Relaxed point defects in Ta2N (P-31m)

Each is one defect in a periodic cell, named by the atoms that it adds and removes. Nearby atoms may have rearranged, and its site needn't be the most stable one. Unless it was free, the lattice is the bulk crystal's, which may come from another functional.

Mg in place of one Ta atom (MgN24Ta47), relaxed in r2SCAN:
72
Lattice="0 0 9.8561 5.2922 9.1664 0 -10.5844 0 0" pbc="T T T"
N -5.287 0 0.011
Mg -8.81 0 1.211
Ta -3.537 0 1.218
Ta -6.201 1.533 1.22
Ta -0.881 1.528 1.196
Ta -3.529 3.054 1.218
Ta 1.764 3.07 1.234
Ta -6.168 4.585 1.212
Ta -0.876 4.581 1.212
Ta -3.528 6.097 1.234
Ta 1.763 6.112 1.218
Ta -0.909 7.634 1.22
Ta 4.411 7.639 1.196
N -2.639 1.525 2.463
N -7.931 1.564 2.473
N -0.007 3.047 2.465
N -5.286 3.065 2.468
N -5.299 6.119 2.465
N 0.006 6.102 2.468
N -2.639 7.602 2.473
N 2.653 7.641 2.463
Ta -7.035 0 3.66
Ta -1.743 0 3.704
Ta -9.664 1.538 3.722
Ta -4.406 1.53 3.709
Ta -7.041 3.069 3.726
Ta -1.76 3.05 3.713
Ta -4.413 4.587 3.716
Ta 0.879 4.579 3.716
Ta -7.052 6.116 3.713
Ta -1.749 6.097 3.726
Ta -4.372 7.628 3.722
Ta 0.886 7.636 3.709
N -10.574 0 4.93
N -5.302 0 4.915
N -2.646 4.576 4.935
N 2.646 4.59 4.935
Ta -8.824 0 6.15
Ta -3.537 0 6.135
Ta -6.185 1.535 6.123
Ta -0.881 1.53 6.141
Ta -3.536 3.05 6.142
Ta 1.756 6.117 6.142
Ta -6.174 7.637 6.141
Ta -0.893 7.631 6.123
Ta 1.763 3.062 6.152
Ta -6.183 4.59 6.154
Ta -0.89 4.577 6.154
Ta -3.53 6.105 6.152
N -7.939 1.533 7.39
N -2.654 1.528 7.383
N 0.001 3.037 7.403
N -5.301 3.05 7.388
N -5.291 6.129 7.403
N -0.009 6.116 7.388
N -2.647 7.634 7.39
N 2.638 7.638 7.383
Ta -7.026 0 8.606
Ta -1.786 0 8.625
Ta -4.412 1.534 8.644
Ta -1.767 3.052 8.637
Ta -4.413 4.579 8.64
Ta 0.879 4.587 8.64
Ta 3.526 6.114 8.637
Ta 0.88 7.633 8.644
Ta -9.695 1.521 8.671
Ta -7.061 3.048 8.65
Ta -1.769 6.119 8.65
Ta -4.403 7.645 8.671
N -0.041 0 9.827
N -2.65 4.578 9.852
N 2.642 4.589 9.852
